Relaxed point defects in HfPd2S6 (R-3m)

Each is one defect in a periodic cell, named by the atoms that it adds and removes. Nearby atoms may have rearranged, and its site needn't be the most stable one. Unless it was free, the lattice is the bulk crystal's, which may come from another functional.

One Hf vacancy (Hf8Pd18S54, charge +1, atomic moments summing to 0.7 μB), loosely relaxed in r2SCAN+rVV10:
80
Lattice="-5.3497 -9.266 0 5.3497 -9.266 0 1.7832 -5.1478 16.2953" pbc="T T T"
Hf 0.009 -12.431 0.029
Hf -1.634 -9.261 0.022
Hf 3.613 -12.346 0.417
Hf 1.734 -3.076 0.414
S -3.849 -8.603 0.78
S 3.797 -8.567 0.841
S 0.005 -14.658 1.228
S -1.922 -5.361 1.393
S 1.93 -5.356 1.394
S 1.658 -11.276 1.547
S 0.041 -8.159 1.494
S -1.653 -11.302 1.568
S -0.001 -2.305 1.906
S 0.004 -18.541 4.478
S -1.773 -15.473 4.489
S 1.779 -15.47 4.487
S -3.544 -12.39 4.505
S 0.004 -12.393 4.498
S 3.55 -12.389 4.504
S -1.788 -9.278 4.481
S 1.794 -9.279 4.482
S 0.004 -6.192 4.486
Pd 0.003 -16.508 5.73
Pd -1.776 -13.423 5.738
Pd 1.779 -13.422 5.738
Pd -3.564 -10.327 5.716
Pd 0.001 -10.327 5.707
Pd 3.567 -10.326 5.715
Pd -1.781 -7.236 5.72
Pd 1.785 -7.237 5.721
Pd 0.001 -4.15 5.725
S 1.787 -17.543 6.93
S 3.57 -14.453 6.935
S -1.78 -11.363 6.927
S 1.782 -11.362 6.927
S 5.35 -11.359 6.928
S 0 -8.276 6.924
S 3.567 -8.277 6.931
S 1.781 -5.187 6.936
S 0.002 -14.465 6.956
S 1.783 -9.213 9.343
S 0.004 -18.491 9.366
S -1.782 -15.399 9.371
S 1.784 -15.401 9.379
S -3.566 -12.32 9.377
S 0.002 -12.318 9.377
S 3.563 -12.316 9.377
S -1.787 -9.225 9.367
S -0.004 -6.135 9.372
Pd 1.783 -19.529 10.578
Pd -0.001 -16.441 10.581
Pd 3.565 -16.442 10.582
Pd -1.784 -13.352 10.59
Pd 1.781 -13.352 10.598
Pd 5.348 -13.353 10.588
Pd 0.005 -10.255 10.561
Pd 3.56 -10.255 10.562
Pd 1.782 -7.171 10.568
S 1.78 -17.487 11.815
S -0.012 -14.401 11.823
S 3.572 -14.402 11.821
S -1.765 -11.287 11.797
S 1.78 -11.284 11.802
S 5.327 -11.288 11.796
S 0.006 -8.207 11.812
S 3.556 -8.205 11.812
S 1.78 -5.14 11.825
S 1.783 -21.382 14.366
S 0.13 -12.397 14.719
S 3.444 -12.382 14.689
S 1.746 -15.527 14.766
S -0.139 -18.327 14.88
S 3.714 -18.322 14.868
S 1.779 -9.022 15.042
S -2.017 -15.107 15.437
S 5.646 -15.069 15.497
Hf -1.83 -11.334 15.849
Hf 0.046 -20.611 15.858
Hf 3.424 -14.426 16.232
Hf 1.79 -11.258 16.24

One S vacancy (Hf9Pd18S53, charge -2), loosely relaxed in r2SCAN+rVV10:
80
Lattice="-5.3497 -9.266 0 5.3497 -9.266 0 1.7832 -5.1478 16.2953" pbc="T T T"
Hf 0.174 -12.237 0.225
Hf 3.56 -6.421 0.153
Hf 1.6 -2.982 0.224
S -0.065 -14.407 1.402
S -3.602 -8.253 1.415
S 0.023 -8.252 1.407
S -1.793 -5.155 1.404
S 1.822 -5.147 1.41
S -1.786 -11.355 1.463
S 1.887 -11.264 1.509
S 3.562 -8.365 1.468
S -0.115 -2.004 1.497
S 0.025 -18.526 4.388
S -1.757 -15.434 4.409
S 1.804 -15.424 4.381
S -3.538 -12.354 4.416
S 0.027 -12.348 4.404
S 3.593 -12.348 4.393
S -1.757 -9.265 4.392
S 1.81 -9.264 4.395
S 0.034 -6.164 4.389
Pd 0.021 -16.474 5.629
Pd -1.76 -13.389 5.643
Pd 1.804 -13.386 5.63
Pd -3.545 -10.3 5.631
Pd 0.022 -10.299 5.631
Pd 3.586 -10.303 5.628
Pd -1.764 -7.207 5.612
Pd 1.804 -7.211 5.632
Pd 0.019 -4.122 5.632
S 1.799 -17.511 6.835
S 3.578 -14.432 6.841
S 3.577 -8.257 6.849
S 0.005 -8.246 6.844
S 0.017 -14.428 6.862
S -1.769 -11.339 6.862
S 1.794 -11.342 6.858
S 5.361 -11.339 6.852
S 1.787 -5.165 6.87
S -0.012 -18.511 9.441
S -1.798 -15.427 9.436
S -3.582 -12.338 9.442
S -0.014 -12.333 9.432
S 3.555 -12.342 9.449
S -1.794 -9.238 9.45
S 1.77 -9.24 9.439
S 1.778 -15.427 9.455
S -0.015 -6.157 9.466
Pd 1.762 -19.551 10.662
Pd -0.019 -16.463 10.66
Pd 3.543 -16.467 10.689
Pd -1.807 -13.378 10.656
Pd 1.759 -13.376 10.663
Pd 5.328 -13.374 10.685
Pd -0.023 -10.284 10.663
Pd 3.544 -10.287 10.658
Pd 1.763 -7.2 10.675
S 1.737 -17.513 11.916
S -0.027 -14.415 11.889
S 3.532 -14.416 11.917
S -1.811 -11.327 11.887
S 1.757 -11.323 11.889
S 5.319 -11.31 11.908
S -0.021 -8.241 11.913
S 3.554 -8.245 11.899
S 1.763 -5.152 11.904
S 5.359 -15.442 14.714
S 1.725 -21.559 14.824
S -1.737 -15.556 14.845
S 1.733 -15.539 14.841
S -0.007 -12.351 14.804
S 3.617 -12.288 14.817
S 3.459 -18.504 14.854
S 1.892 -9.224 14.855
Hf 3.569 -14.443 16.157
Hf -0.019 -8.224 16.164
Hf 1.783 -5.16 16.169
Hf -0.005 -14.408 16.284
Hf -1.783 -11.32 16.263
Hf 1.769 -11.329 16.256

One S vacancy (Hf9Pd18S53, charge -4, atomic moments summing to 1.3 μB), loosely relaxed in r2SCAN+rVV10:
80
Lattice="-5.3497 -9.266 0 5.3497 -9.266 0 1.7832 -5.1478 16.2953" pbc="T T T"
Hf 3.576 -6.438 0.137
Hf 0.216 -12.231 0.168
Hf 1.548 -2.956 0.164
S -0.055 -14.398 1.383
S -1.791 -11.399 1.394
S -3.575 -8.244 1.43
S 0.002 -8.234 1.41
S -1.789 -5.166 1.404
S 1.83 -5.133 1.37
S 1.875 -11.27 1.531
S 3.555 -8.348 1.523
S -0.11 -2.005 1.545
S 0.038 -18.51 4.361
S -1.75 -15.417 4.384
S 1.813 -15.406 4.36
S -3.528 -12.334 4.383
S 0.038 -12.327 4.383
S 3.599 -12.327 4.367
S -1.745 -9.253 4.365
S 1.822 -9.249 4.367
S 0.047 -6.142 4.361
Pd 0.031 -16.456 5.606
Pd -1.754 -13.371 5.625
Pd 1.81 -13.366 5.614
Pd -3.535 -10.284 5.608
Pd 0.03 -10.281 5.613
Pd 3.596 -10.284 5.604
Pd -1.752 -7.192 5.587
Pd 1.812 -7.196 5.609
Pd 0.027 -4.103 5.611
S 1.805 -17.496 6.82
S 3.581 -14.417 6.828
S -1.763 -11.324 6.847
S 1.802 -11.322 6.846
S 5.367 -11.324 6.835
S 0.017 -8.231 6.827
S 3.587 -8.239 6.83
S 1.792 -5.151 6.849
S 0.02 -14.409 6.85
S -0.014 -18.528 9.455
S -1.809 -15.448 9.453
S 1.768 -15.446 9.46
S -3.586 -12.357 9.46
S -0.022 -12.351 9.457
S 3.552 -12.355 9.464
S -1.803 -9.256 9.467
S 1.765 -9.253 9.458
S -0.022 -6.172 9.483
Pd 1.753 -19.572 10.684
Pd -0.031 -16.485 10.68
Pd 3.53 -16.485 10.709
Pd -1.817 -13.4 10.681
Pd 1.752 -13.395 10.682
Pd 5.32 -13.392 10.706
Pd -0.032 -10.297 10.688
Pd 3.541 -10.302 10.68
Pd 1.753 -7.217 10.702
S 1.723 -17.535 11.94
S -0.04 -14.442 11.915
S 3.52 -14.435 11.937
S -1.825 -11.346 11.919
S 1.748 -11.337 11.915
S 5.316 -11.329 11.936
S -0.036 -8.254 11.942
S 3.545 -8.265 11.931
S 1.751 -5.171 11.934
S 1.736 -21.58 14.813
S 3.491 -18.515 14.827
S -1.764 -15.513 14.827
S 1.754 -15.515 14.828
S 5.357 -15.433 14.764
S -0.005 -12.361 14.8
S 3.614 -12.306 14.82
S 1.85 -9.242 14.826
Hf 3.577 -14.435 16.215
Hf 1.775 -11.323 16.245
Hf -0.01 -8.211 16.212
Hf 1.773 -5.155 16.234
Hf -0.009 -14.425 16.277
Hf -1.789 -11.33 16.252

One interstitial Pd atom (Hf9Pd19S54, charge -2), loosely relaxed in r2SCAN+rVV10:
82
Lattice="-5.3497 -9.266 0 5.3497 -9.266 0 1.7832 -5.1478 16.2953" pbc="T T T"
Hf -1.774 -9.239 0.113
Hf -3.529 -6.188 0.091
Hf -0.015 -6.188 0.083
S 1.827 -11.303 1.369
S 3.576 -8.278 1.36
S -0.024 -2.036 1.368
S 0.001 -14.412 1.473
S -1.776 -11.333 1.487
S -3.706 -8.303 1.476
S 0.169 -8.303 1.467
S 1.802 -5.143 1.468
S -1.769 -4.982 1.462
Pd -1.752 -7.21 2.408
S 0 -18.536 4.39
S -1.761 -15.446 4.38
S 1.807 -15.44 4.383
S -3.557 -12.339 4.38
S 0.039 -12.339 4.381
S 3.592 -12.329 4.394
S 1.823 -9.266 4.391
S -1.767 -9.242 4.391
S 0.017 -6.169 4.372
Pd 0.004 -16.487 5.621
Pd -1.765 -13.383 5.596
Pd 1.803 -13.376 5.62
Pd -3.568 -10.3 5.619
Pd 0.028 -10.296 5.612
Pd 3.579 -10.302 5.638
Pd 1.803 -7.217 5.618
Pd 0.009 -4.112 5.619
Pd -1.773 -7.206 5.652
S 0.005 -14.428 6.821
S 3.568 -14.42 6.848
S -1.777 -11.334 6.819
S 0.011 -8.252 6.842
S 1.79 -5.158 6.817
S 1.773 -17.523 6.851
S 1.782 -11.337 6.867
S 5.348 -11.343 6.869
S 3.565 -8.257 6.858
S -0.02 -18.52 9.398
S -1.796 -15.433 9.409
S 1.762 -15.434 9.406
S -3.584 -12.342 9.408
S -0.021 -12.345 9.401
S 3.548 -12.342 9.402
S -1.804 -9.257 9.402
S 1.764 -9.256 9.399
S -0.017 -6.167 9.407
Pd 1.756 -19.56 10.628
Pd -0.027 -16.472 10.63
Pd 3.538 -16.474 10.623
Pd -1.808 -13.384 10.624
Pd 1.751 -13.384 10.621
Pd 5.325 -13.382 10.623
Pd -0.03 -10.297 10.622
Pd 3.536 -10.297 10.626
Pd 1.758 -7.206 10.626
S 1.749 -17.513 11.856
S -0.034 -14.42 11.867
S 3.527 -14.423 11.851
S -1.813 -11.341 11.857
S 1.739 -11.341 11.855
S 5.316 -11.335 11.851
S -0.035 -8.252 11.851
S 3.53 -8.249 11.854
S 1.752 -5.156 11.861
S 5.362 -15.431 14.704
S 1.822 -21.557 14.816
S 3.542 -18.575 14.814
S 0.012 -18.523 14.836
S -1.699 -15.441 14.821
S 1.721 -15.439 14.822
S 3.549 -12.296 14.809
S 1.828 -9.309 14.812
S 0.008 -12.351 14.896
Hf 3.576 -14.419 16.146
Hf -3.552 -14.411 16.15
Hf 0.008 -8.224 16.16
Hf 0.01 -20.6 16.278
Hf -1.785 -17.494 16.28
Hf 1.801 -17.497 16.285

One interstitial Pd atom (Hf9Pd19S54, charge -4), relaxed in r2SCAN+rVV10:
82
Lattice="-5.3497 -9.266 0 5.3497 -9.266 0 1.7832 -5.1478 16.2953" pbc="T T T"
Hf -1.78 -9.254 0.096
Hf -3.546 -6.195 0.076
Hf -0.018 -6.192 0.085
S 1.802 -11.315 1.373
S 3.564 -8.279 1.367
S -0.03 -2.055 1.375
S -0.004 -14.42 1.469
S -1.782 -11.339 1.486
S -3.727 -8.313 1.463
S 0.159 -8.313 1.466
S 1.785 -5.156 1.476
S -1.785 -4.999 1.464
Pd -1.783 -7.254 2.395
S 0.002 -18.506 4.377
S -1.754 -15.414 4.372
S 1.817 -15.417 4.365
S -3.552 -12.307 4.363
S 0.041 -12.31 4.359
S 3.595 -12.296 4.384
S -1.761 -9.199 4.365
S 1.832 -9.237 4.371
S 0.022 -6.143 4.367
Pd 0.015 -16.458 5.611
Pd -1.757 -13.352 5.586
Pd 1.813 -13.354 5.605
Pd -3.559 -10.27 5.602
Pd 0.039 -10.269 5.597
Pd 3.59 -10.273 5.632
Pd -1.761 -7.178 5.645
Pd 1.813 -7.19 5.609
Pd 0.02 -4.085 5.61
S 1.789 -17.5 6.841
S 0.019 -14.402 6.812
S 3.585 -14.4 6.847
S -1.762 -11.301 6.802
S 0.025 -8.235 6.841
S 1.803 -5.135 6.814
S 1.802 -11.319 6.86
S 5.364 -11.322 6.866
S 3.58 -8.234 6.855
S -0.022 -18.537 9.413
S -1.806 -15.444 9.417
S 1.753 -15.45 9.417
S -3.59 -12.357 9.414
S -0.02 -12.359 9.408
S 3.546 -12.354 9.41
S -1.812 -9.271 9.422
S 1.76 -9.273 9.408
S -0.017 -6.177 9.407
Pd 1.753 -19.582 10.646
Pd -0.035 -16.491 10.643
Pd 3.535 -16.491 10.637
Pd -1.811 -13.402 10.635
Pd 1.752 -13.403 10.636
Pd 5.326 -13.399 10.636
Pd -0.031 -10.316 10.635
Pd 3.536 -10.317 10.64
Pd 1.759 -7.225 10.637
S 1.738 -17.538 11.883
S -0.033 -14.441 11.878
S 3.536 -14.443 11.861
S -1.809 -11.366 11.874
S 1.74 -11.364 11.875
S 5.318 -11.357 11.873
S -0.028 -8.269 11.862
S 3.535 -8.276 11.876
S 1.751 -5.181 11.877
S 5.356 -15.439 14.701
S 1.818 -21.567 14.806
S 3.547 -18.57 14.806
S 0.003 -18.531 14.82
S -1.704 -15.437 14.814
S 1.726 -15.443 14.807
S 3.549 -12.296 14.817
S 1.82 -9.312 14.815
S 0.008 -12.353 14.895
Hf 3.572 -14.427 16.151
Hf -0.001 -8.224 16.175
Hf 1.783 -5.16 16.152
Hf 0.008 -20.595 16.286
Hf -1.781 -17.499 16.281
Hf 1.784 -17.508 16.269

One interstitial Pd atom (Hf9Pd19S54, charge +1, atomic moments summing to 0.7 μB), loosely relaxed in r2SCAN+rVV10:
82
Lattice="-5.3497 -9.266 0 5.3497 -9.266 0 1.7832 -5.1478 16.2953" pbc="T T T"
S 0.004 -14.422 1.338
S -1.79 -11.315 1.345
S 1.8 -11.314 1.341
S 0.006 -8.264 1.298
S -3.544 -8.217 1.341
S 3.551 -8.217 1.341
S -1.813 -5.123 1.296
S 1.824 -5.118 1.307
S 0.004 -2.077 1.343
Pd -0.004 -6.173 2.506
S -0.001 -12.371 4.547
S -0.001 -18.549 4.552
S -1.8 -15.472 4.57
S 1.798 -15.47 4.572
S -3.585 -12.379 4.573
S 3.583 -12.379 4.573
S -1.786 -9.265 4.574
S 1.784 -9.267 4.574
S -0.002 -6.198 4.724
Pd -0.002 -16.504 5.793
Pd -1.785 -13.412 5.789
Pd 1.782 -13.411 5.79
Pd -3.575 -10.321 5.797
Pd -0.002 -10.324 5.79
Pd 3.572 -10.32 5.797
Pd -1.799 -7.243 5.861
Pd 1.794 -7.243 5.859
Pd -0.001 -4.135 5.86
S 1.743 -17.556 7.025
S -0.003 -14.446 6.992
S 3.541 -14.437 7.047
S -1.787 -11.36 6.994
S 1.78 -11.359 6.994
S 5.347 -11.322 7.026
S -0.003 -8.296 7.047
S 3.598 -8.288 7.024
S 1.803 -5.172 7.047
S -0.003 -18.506 9.397
S -1.784 -15.417 9.396
S 1.775 -15.417 9.394
S -3.57 -12.326 9.395
S -0.004 -12.327 9.392
S 3.563 -12.324 9.397
S -1.79 -9.241 9.392
S 1.784 -9.24 9.396
S -0.003 -6.15 9.394
Pd 1.778 -19.543 10.602
Pd -0.005 -16.453 10.603
Pd 3.56 -16.453 10.595
Pd -1.788 -13.363 10.6
Pd 1.778 -13.364 10.598
Pd 5.345 -13.364 10.6
Pd -0.006 -10.274 10.596
Pd 3.563 -10.275 10.605
Pd 1.779 -7.186 10.599
S 1.779 -17.494 11.825
S -0.006 -14.401 11.826
S 3.559 -14.407 11.822
S -1.786 -11.314 11.825
S 1.772 -11.317 11.823
S 5.347 -11.316 11.828
S -0.009 -8.224 11.821
S 3.561 -8.223 11.826
S 1.778 -5.137 11.826
S 1.787 -21.635 14.714
S 0.019 -18.513 14.707
S 3.555 -18.511 14.705
S 1.788 -15.453 14.707
S -1.794 -15.422 14.716
S 5.372 -15.422 14.713
S -0.017 -12.361 14.669
S 3.596 -12.362 14.661
S 1.79 -9.227 14.655
Hf 1.792 -11.311 16.037
Hf -1.786 -11.313 16.15
Hf 0.009 -20.579 16.153
Hf -1.776 -17.491 16.156
Hf 1.786 -17.495 16.199
Hf -3.562 -14.408 16.227
Hf 0.006 -14.418 16.161
Hf 3.569 -14.415 16.156
Hf 0 -8.223 16.154

One interstitial Hf atom (Hf10Pd18S54, charge +2), relaxed in r2SCAN+rVV10:
82
Lattice="-5.3497 -9.266 0 5.3497 -9.266 0 1.7832 -5.1478 16.2953" pbc="T T T"
S -0.004 -14.449 1.428
S 1.8 -11.36 1.407
S -1.801 -11.342 1.42
S -3.562 -8.255 1.419
S 3.56 -8.261 1.425
S -0.011 -8.225 1.386
S -1.758 -5.164 1.419
S 1.771 -5.193 1.425
S -0.028 -2.088 1.448
Hf 0.018 -4.163 2.979
S -3.562 -12.423 4.407
S -0.005 -6.171 4.437
S 0.001 -18.562 4.518
S -1.754 -15.519 4.543
S 1.751 -15.524 4.543
S 3.608 -12.457 4.455
S 0.005 -12.447 4.494
S -1.792 -9.31 4.473
S 1.798 -9.306 4.478
Pd 0.002 -10.365 5.689
Pd -3.572 -10.336 5.713
Pd 3.576 -10.345 5.719
Pd -1.817 -7.286 5.746
Pd 1.803 -7.272 5.744
Pd -0.007 -16.549 5.8
Pd -1.762 -13.487 5.755
Pd 1.762 -13.493 5.76
Pd 0.018 -4.189 5.853
S -1.77 -11.387 6.921
S 1.773 -11.395 6.923
S -0.006 -8.327 6.915
S 1.79 -17.616 6.965
S -0.006 -14.483 6.998
S 3.531 -14.521 7.019
S 5.356 -11.351 6.995
S 3.541 -8.347 6.96
S 1.805 -5.237 7.014
S 1.768 -15.426 9.345
S 3.568 -12.328 9.346
S -0.001 -18.483 9.351
S -1.768 -15.434 9.359
S -3.557 -12.329 9.353
S 0.002 -12.334 9.365
S -1.788 -9.237 9.363
S 1.787 -9.239 9.367
S 0.005 -6.161 9.361
Pd 1.785 -19.542 10.565
Pd 0 -16.456 10.592
Pd 3.563 -16.456 10.564
Pd -1.779 -13.362 10.568
Pd 1.782 -13.355 10.564
Pd 5.351 -13.366 10.556
Pd -0.002 -10.275 10.57
Pd 3.563 -10.28 10.565
Pd 1.785 -7.194 10.574
S 1.783 -17.491 11.801
S 0.003 -14.385 11.817
S 3.566 -14.393 11.787
S -1.787 -11.322 11.79
S 1.78 -11.316 11.789
S 5.348 -11.321 11.784
S -0.006 -8.221 11.792
S 3.559 -8.238 11.81
S 1.781 -5.134 11.797
S 1.786 -21.637 14.79
S 0.005 -18.557 14.792
S 3.55 -18.57 14.785
S -1.797 -15.459 14.774
S 1.79 -15.468 14.793
S 5.371 -15.437 14.775
S -0.035 -12.369 14.765
S 3.598 -12.38 14.762
S 1.794 -9.263 14.775
Hf 5.3 -17.493 16.14
Hf 1.781 -11.384 16.113
Hf -1.759 -17.502 16.205
Hf 0.002 -14.448 16.234
Hf -1.821 -11.372 16.25
Hf 5.367 -11.365 16.245
Hf 1.784 -5.144 16.249
Hf 1.768 -17.52 16.271
Hf 3.557 -14.434 16.269

One interstitial Hf atom (Hf10Pd18S54, charge -2), relaxed in r2SCAN+rVV10:
82
Lattice="-5.3497 -9.266 0 5.3497 -9.266 0 1.7832 -5.1478 16.2953" pbc="T T T"
Hf -3.557 -12.367 0.002
Hf -1.782 -9.271 0.009
Hf 0.006 -6.174 0.005
Hf -1.776 -3.091 0.009
S -0.001 -14.413 1.442
S -1.777 -11.332 1.449
S 1.783 -11.323 1.448
S 3.566 -8.239 1.449
S -3.57 -8.234 1.455
S 0.004 -8.244 1.458
S -1.791 -5.152 1.457
S 1.786 -5.151 1.461
S 0.003 -2.06 1.457
S 1.697 -15.361 4.242
S -1.773 -9.351 4.234
S 0.121 -6.083 4.23
S -0.004 -18.521 4.316
S -1.764 -15.399 4.291
S -3.549 -12.334 4.291
S 0.002 -12.333 4.284
S 3.577 -12.315 4.33
S 1.809 -9.25 4.312
Pd -1.763 -7.186 5.287
Pd -0.017 -16.436 5.525
Pd -1.774 -13.365 5.514
Pd 1.758 -13.355 5.53
Pd -3.554 -10.311 5.526
Pd 0.001 -10.311 5.521
Pd 1.826 -7.164 5.519
Pd 0.044 -4.086 5.534
Pd 3.574 -10.276 5.573
S 1.795 -17.495 6.739
S 3.575 -14.43 6.739
S -0.001 -8.223 6.729
S -0.004 -14.4 6.752
S -1.78 -11.322 6.753
S 1.785 -11.313 6.786
S 5.356 -11.316 6.792
S 3.571 -8.216 6.782
S 1.804 -5.131 6.755
Hf -1.781 -7.207 8.145
S -0.017 -18.549 9.534
S -1.784 -15.463 9.507
S -3.568 -12.364 9.498
S 0.002 -12.367 9.505
S 3.566 -12.357 9.538
S 1.79 -9.279 9.538
S 1.789 -15.457 9.563
S -1.788 -9.249 9.552
S -0.009 -6.185 9.552
Pd -1.787 -13.404 10.718
Pd 1.742 -19.594 10.756
Pd -0.038 -16.516 10.769
Pd 1.785 -13.369 10.771
Pd 5.34 -13.368 10.763
Pd 0.029 -10.325 10.76
Pd 3.56 -10.314 10.774
Pd 1.804 -7.244 10.764
Pd 3.549 -16.494 11.006
S -0.022 -14.431 11.978
S -1.791 -11.364 11.961
S 1.785 -11.346 12.007
S 5.335 -11.346 11.999
S 0.09 -8.318 12.048
S 3.552 -8.28 11.998
S 1.791 -5.159 11.974
S 1.665 -17.597 12.06
S 3.56 -14.329 12.057
S 1.781 -21.62 14.834
S -0.002 -18.529 14.83
S 3.576 -18.527 14.834
S -1.781 -15.441 14.842
S 1.781 -15.436 14.833
S 5.355 -15.445 14.837
S 0.002 -12.357 14.843
S 3.562 -12.347 14.843
S 1.786 -9.267 14.849
Hf 3.56 -20.589 16.283
Hf 1.779 -17.506 16.286
Hf 3.566 -14.409 16.283
Hf 5.342 -11.313 16.29
Hf 1.784 -5.147 16.294

One interstitial Hf atom (Hf10Pd18S54, charge -4), loosely relaxed in r2SCAN+rVV10:
82
Lattice="-5.3497 -9.266 0 5.3497 -9.266 0 1.7832 -5.1478 16.2953" pbc="T T T"
S 1.781 -11.351 1.433
S -1.788 -11.339 1.442
S 3.552 -8.271 1.45
S -0.009 -2.082 1.436
S 0.004 -14.447 1.458
S -3.592 -8.29 1.476
S 0.015 -8.305 1.477
S 1.768 -5.181 1.468
S -1.796 -5.104 1.496
Hf -1.778 -7.188 2.865
S 1.819 -15.465 4.346
S -1.775 -9.236 4.35
S -0.022 -6.204 4.335
S -1.77 -15.471 4.438
S -3.565 -12.334 4.41
S 0.029 -12.345 4.423
S 3.586 -12.311 4.448
S -0.007 -18.544 4.453
S 1.832 -9.287 4.466
Pd -1.773 -13.39 5.636
Pd -0.016 -16.511 5.688
Pd 1.81 -13.365 5.669
Pd -3.575 -10.295 5.671
Pd 0.034 -10.301 5.674
Pd 3.584 -10.298 5.729
Pd 1.822 -7.249 5.69
Pd -0.007 -4.094 5.666
Pd -1.78 -7.228 5.788
S 1.743 -17.543 6.939
S 0.005 -14.429 6.868
S 3.574 -14.379 6.921
S -1.777 -11.337 6.854
S 1.787 -11.327 6.947
S 5.369 -11.314 6.947
S 0.049 -8.277 6.931
S 1.784 -5.158 6.859
S 3.584 -8.285 6.982
S -0.019 -18.502 9.401
S -1.787 -15.407 9.413
S 1.773 -15.412 9.412
S -3.566 -12.331 9.411
S -0.004 -12.328 9.402
S 3.565 -12.319 9.381
S -1.786 -9.241 9.421
S 1.801 -9.239 9.392
S 0.001 -6.149 9.412
Pd 1.783 -19.546 10.634
Pd 3.56 -16.452 10.63
Pd -0.015 -16.437 10.641
Pd -1.792 -13.363 10.631
Pd 1.772 -13.362 10.619
Pd 5.346 -13.365 10.622
Pd -0.012 -10.279 10.628
Pd 3.559 -10.279 10.639
Pd 1.777 -7.176 10.636
S 3.553 -14.397 11.85
S 1.765 -17.489 11.864
S -0.013 -14.378 11.887
S -1.786 -11.332 11.884
S 1.763 -11.317 11.859
S 5.35 -11.319 11.863
S -0.004 -8.227 11.863
S 3.553 -8.209 11.874
S 1.771 -5.124 11.884
S 1.774 -21.618 14.795
S 0.001 -18.544 14.827
S 3.551 -18.541 14.792
S -1.789 -15.459 14.804
S 1.782 -15.453 14.793
S 5.349 -15.444 14.801
S 0.007 -12.36 14.804
S 3.574 -12.35 14.799
S 1.803 -9.283 14.792
Hf -0.007 -14.452 16.233
Hf -0.003 -8.263 16.249
Hf 1.789 -17.531 16.283
Hf 3.561 -14.434 16.254
Hf 5.346 -11.357 16.287
Hf -1.782 -11.346 16.263
Hf 1.774 -11.34 16.283
Hf 3.545 -8.263 16.284
Hf 1.771 -5.16 16.258

One interstitial S atom (Hf9Pd18S55, charge +2), loosely relaxed in r2SCAN+rVV10:
82
Lattice="-5.3497 -9.266 0 5.3497 -9.266 0 1.7832 -5.1478 16.2953" pbc="T T T"
S -3.535 -8.235 1.069
S 0.077 -14.458 1.318
S -1.785 -11.248 1.327
S -0.045 -8.252 1.325
S 3.678 -8.256 1.308
S -1.807 -5.189 1.319
S 1.81 -5.134 1.349
S 0.055 -1.972 1.309
S 1.811 -11.321 1.395
S -3.666 -8.282 3.047
S -0.11 -18.588 4.647
S -1.798 -15.47 4.63
S -3.583 -12.372 4.619
S -1.723 -9.305 4.648
S -0.009 -6.202 4.634
S 1.781 -15.406 4.659
S 0.009 -12.365 4.675
S 3.527 -12.367 4.683
S 1.768 -9.329 4.693
Pd -0.032 -16.505 5.878
Pd -1.801 -13.419 5.864
Pd 1.765 -13.393 5.946
Pd -3.587 -10.336 5.863
Pd -1.782 -7.236 5.883
Pd 1.768 -7.249 5.876
Pd -0.015 -4.153 5.869
Pd 3.524 -10.359 5.964
Pd -0.003 -10.35 5.951
S 1.767 -17.542 7.064
S -0.023 -14.457 7.077
S 3.554 -14.451 7.082
S -1.817 -11.366 7.07
S 5.345 -11.37 7.078
S -0.014 -8.277 7.088
S 3.551 -8.277 7.089
S 1.769 -5.189 7.065
S 1.748 -11.373 7.257
S -0.006 -18.495 9.382
S -1.793 -15.405 9.379
S 1.777 -15.407 9.372
S -3.573 -12.318 9.382
S 0 -12.309 9.375
S 3.554 -12.31 9.374
S -1.788 -9.229 9.38
S 1.778 -9.237 9.388
S -0.005 -6.141 9.376
Pd 1.776 -19.53 10.58
Pd -0.007 -16.441 10.577
Pd 3.559 -16.441 10.578
Pd -1.791 -13.354 10.579
Pd 1.777 -13.354 10.577
Pd 5.342 -13.354 10.574
Pd -0.009 -10.263 10.588
Pd 3.56 -10.264 10.584
Pd 1.775 -7.174 10.58
S 1.775 -17.482 11.806
S -0.005 -14.395 11.795
S 3.557 -14.391 11.798
S -1.792 -11.309 11.803
S 1.779 -11.307 11.81
S 5.339 -11.309 11.804
S -0.007 -8.215 11.81
S 3.556 -8.215 11.808
S 1.768 -5.129 11.806
S 1.791 -21.587 14.634
S -1.745 -15.467 14.621
S 0.044 -12.337 14.648
S 0.042 -18.52 14.733
S 3.591 -18.417 14.69
S 1.908 -15.486 14.686
S 5.28 -15.485 14.682
S 3.592 -12.361 14.734
S 1.798 -9.256 14.735
Hf 0.116 -14.464 15.979
Hf -1.756 -11.208 15.984
Hf 1.738 -5.182 15.951
Hf 0.019 -20.586 16.178
Hf -1.754 -17.497 16.169
Hf 1.817 -11.324 16.183
Hf 1.783 -17.498 16.256
Hf 3.594 -14.39 16.264
Hf 0.054 -8.231 16.255
